Relaxed structures: Fm-3m Ag(100) on P212121 BeO2H2(011)

9 cells of Ag(100) on 2 of BeO2H2(011), with [01-1] along [01-1]; the film is strained by +2.4% and −3.9% in the plane and +1.1% along its normal. The learned potential PET-MAD placed the film on the substrate, for up to three pairs of terminations. DFT then relaxed up to 6 Å on each side of the interface, with the rest of the substrate held and the rest of the film rigid, and the same atoms of each slab alone.

The interface (Ag54Be32H64O64), relaxed in r2SCAN+rVV10:
214
Lattice="0 8.3211 0 -8.8638 0 0 0 0 40.32" pbc="T T F"
H -5.117 5.88 6.503
H -0.685 5.88 6.503
H -7.865 7.429 6.635
H -3.433 7.429 6.635
O -5.937 5.411 6.679
O -1.505 5.411 6.679
H -5.558 4.267 7.191
H -1.126 4.267 7.191
O -7.933 7.043 7.506
O -3.501 7.043 7.506
H -6.098 0.782 7.782
H -1.666 0.782 7.782
O -5.142 0.74 7.878
O -0.71 0.74 7.878
O -5.334 3.417 7.882
O -0.902 3.417 7.882
Be -6.751 5.992 7.926
Be -2.319 5.992 7.926
Be -4.534 2.154 8.04
Be -0.102 2.154 8.04
H -8.318 4.508 8.409
H -3.886 4.508 8.409
Be -4.539 7.706 8.568
Be -0.107 7.706 8.568
O -7.568 2.133 8.704
O -3.137 2.133 8.704
O -7.435 4.758 8.74
O -3.003 4.758 8.74
Be -6.548 3.397 8.941
Be -2.116 3.397 8.941
O -5.771 6.764 8.997
O -1.339 6.764 8.997
H -7.548 1.375 9.319
H -3.116 1.375 9.319
H -7.217 7.646 9.802
H -2.785 7.646 9.802
H -5.577 6.354 9.857
H -1.145 6.354 9.857
O -8.095 8.053 9.922
O -3.664 8.053 9.922
O -5.941 3.205 10.444
O -1.509 3.205 10.444
H -7.847 4.873 10.473
H -3.415 4.873 10.473
H -5.051 3.582 10.577
H -0.619 3.582 10.577
H -5.456 1.525 11.005
H -1.024 1.525 11.005
O -8.043 4.476 11.343
O -3.611 4.476 11.343
Be -8.706 7.928 11.431
Be -4.274 7.928 11.431
O -5.253 0.88 11.713
O -0.821 0.88 11.713
O -5.171 6.566 11.677
O -0.74 6.566 11.677
Be -6.806 3.521 11.806
Be -2.374 3.521 11.806
H -6.064 6.855 11.963
H -1.632 6.855 11.963
H -8.28 1.908 12.241
H -3.848 1.908 12.241
Be -4.59 5.242 12.398
Be -0.158 5.242 12.398
O -7.387 2.197 12.527
O -2.955 2.197 12.527
O -7.468 7.883 12.491
O -3.037 7.883 12.491
Be -6.489 0.835 12.773
Be -2.058 0.835 12.773
O -5.827 4.287 12.861
O -1.395 4.287 12.861
H -7.672 7.238 13.198
H -3.24 7.238 13.198
H -7.232 5.181 13.594
H -2.8 5.181 13.594
H -5.624 3.895 13.735
H -1.192 3.895 13.735
O -8.124 5.558 13.745
O -3.692 5.558 13.745
O -5.908 0.701 14.275
O -1.476 0.701 14.275
H -7.84 2.364 14.285
H -3.408 2.364 14.285
H -5.016 1.079 14.426
H -0.584 1.079 14.426
H -5.456 7.343 14.822
H -1.024 7.343 14.822
O -8.043 1.972 15.159
O -3.611 1.972 15.159
Be -8.706 5.424 15.247
Be -4.274 5.424 15.247
O -5.171 4.063 15.493
O -0.74 4.063 15.493
O -5.253 6.697 15.53
O -0.821 6.697 15.53
Be -6.806 1.018 15.623
Be -2.374 1.018 15.623
H -6.064 4.351 15.78
H -1.632 4.351 15.78
H -8.28 7.725 16.057
H -3.848 7.725 16.057
Be -4.59 2.738 16.214
Be -0.158 2.738 16.214
O -7.468 5.379 16.307
O -3.037 5.379 16.307
O -7.387 8.014 16.343
O -2.955 8.014 16.343
Be -6.489 6.652 16.59
Be -2.058 6.652 16.59
O -5.827 1.784 16.678
O -1.395 1.784 16.678
H -7.676 4.75 17.022
H -3.245 4.753 17.023
H -7.264 2.68 17.447
H -2.828 2.677 17.447
H -5.632 1.379 17.544
H -1.198 1.38 17.544
O -8.158 3.049 17.585
O -3.722 3.046 17.587
O -5.878 6.511 18.093
O -1.457 6.518 18.107
H -7.821 8.187 18.099
H -3.375 8.205 18.138
H -4.996 6.911 18.226
H -0.569 6.91 18.233
H -0.911 4.893 18.726
H -5.298 4.891 18.754
O -8.01 7.786 18.968
O -3.556 7.816 19.013
Be -8.789 2.877 19.074
Be -4.348 2.868 19.074
O -5.214 1.499 19.285
O -0.767 1.498 19.298
O -5.369 4.103 19.327
O -0.956 4.11 19.31
Be -6.777 6.851 19.417
Be -2.322 6.879 19.46
H -1.655 1.724 19.626
H -6.1 1.751 19.598
Be -6.729 4.13 20.042
Be -4.554 0.236 20.071
Be -0.09 0.237 20.071
Be -2.302 4.132 20.057
O -7.379 5.518 20.118
O -7.571 2.875 20.153
O -3.126 2.853 20.156
O -2.921 5.532 20.157
H -8.306 5.513 20.38
H -3.809 5.566 20.527
O -5.754 7.535 20.483
O -1.294 7.569 20.519
H -7.697 2.091 20.797
H -3.309 2.139 20.846
H -7.128 0.253 21.103
O -7.983 0.687 21.271
H -2.899 0.241 21.415
O -3.741 0.716 21.362
H -5.685 7.124 21.359
H -1.173 7.135 21.379
Ag -4.672 0.519 23.534
Ag -7.602 6.054 23.545
Ag -7.648 0.521 23.585
Ag -7.6 3.308 23.561
Ag -4.654 3.311 23.551
Ag -1.681 3.283 23.573
Ag -1.689 6.04 23.585
Ag -4.652 6.051 23.564
Ag -1.671 0.503 23.663
Ag -6.123 1.896 25.557
Ag -3.191 1.9 25.58
Ag -0.204 1.906 25.609
Ag -6.125 4.676 25.584
Ag -3.175 4.666 25.588
Ag -0.204 4.67 25.588
Ag -3.192 7.443 25.586
Ag -0.2 7.435 25.604
Ag -6.126 7.462 25.553
Ag -7.592 0.512 27.643
Ag -4.654 0.513 27.638
Ag -1.698 0.51 27.64
Ag -7.593 3.284 27.642
Ag -4.654 3.283 27.638
Ag -1.694 3.284 27.64
Ag -7.593 6.061 27.639
Ag -4.655 6.061 27.636
Ag -1.692 6.056 27.636
Ag -6.124 1.898 29.716
Ag -3.17 1.898 29.716
Ag -0.215 1.898 29.716
Ag -6.124 4.671 29.716
Ag -3.17 4.671 29.716
Ag -0.215 4.671 29.716
Ag -6.124 7.445 29.716
Ag -3.17 7.445 29.716
Ag -0.215 7.445 29.716
Ag -7.604 0.504 31.784
Ag -4.649 0.504 31.784
Ag -1.695 0.504 31.784
Ag -7.604 3.278 31.784
Ag -4.649 3.278 31.784
Ag -1.695 3.278 31.784
Ag -7.604 6.052 31.784
Ag -4.649 6.052 31.784
Ag -1.695 6.052 31.784
Ag -6.129 1.893 33.814
Ag -3.174 1.893 33.814
Ag -0.219 1.893 33.814
Ag -6.129 4.667 33.814
Ag -3.174 4.667 33.814
Ag -0.219 4.667 33.814
Ag -6.129 7.441 33.814
Ag -3.174 7.441 33.814
Ag -0.219 7.441 33.814

The strained slab of Fm-3m Ag(100) alone (Ag54), relaxed in r2SCAN+rVV10:
54
Lattice="0 8.3211 0 -8.8638 0 0 0 0 24" pbc="T T F"
Ag -7.595 0.501 6.896
Ag -4.64 0.501 6.896
Ag -1.685 0.501 6.896
Ag -7.595 3.275 6.896
Ag -4.64 3.275 6.896
Ag -1.685 3.275 6.896
Ag -7.595 6.048 6.896
Ag -4.64 6.048 6.896
Ag -1.685 6.048 6.896
Ag -6.117 1.887 8.902
Ag -3.162 1.887 8.902
Ag -0.207 1.887 8.902
Ag -6.117 4.661 8.902
Ag -3.162 4.661 8.902
Ag -0.207 4.661 8.902
Ag -6.117 7.435 8.902
Ag -3.162 7.435 8.902
Ag -0.207 7.435 8.902
Ag -7.593 0.501 10.954
Ag -4.639 0.501 10.954
Ag -1.684 0.501 10.954
Ag -7.593 3.275 10.954
Ag -4.639 3.275 10.954
Ag -1.684 3.275 10.954
Ag -7.593 6.048 10.954
Ag -4.639 6.048 10.954
Ag -1.684 6.048 10.954
Ag -6.116 1.888 13.033
Ag -3.161 1.888 13.033
Ag -0.207 1.888 13.033
Ag -6.116 4.662 13.033
Ag -3.161 4.662 13.033
Ag -0.207 4.662 13.033
Ag -6.116 7.435 13.033
Ag -3.161 7.435 13.033
Ag -0.207 7.435 13.033
Ag -7.595 0.495 15.1
Ag -4.641 0.495 15.1
Ag -1.686 0.495 15.1
Ag -7.595 3.268 15.1
Ag -4.641 3.268 15.1
Ag -1.686 3.268 15.1
Ag -7.595 6.042 15.1
Ag -4.641 6.042 15.1
Ag -1.686 6.042 15.1
Ag -6.12 1.883 17.131
Ag -3.165 1.883 17.131
Ag -0.211 1.883 17.131
Ag -6.12 4.657 17.131
Ag -3.165 4.657 17.131
Ag -0.211 4.657 17.131
Ag -6.12 7.431 17.131
Ag -3.165 7.431 17.131
Ag -0.211 7.431 17.131
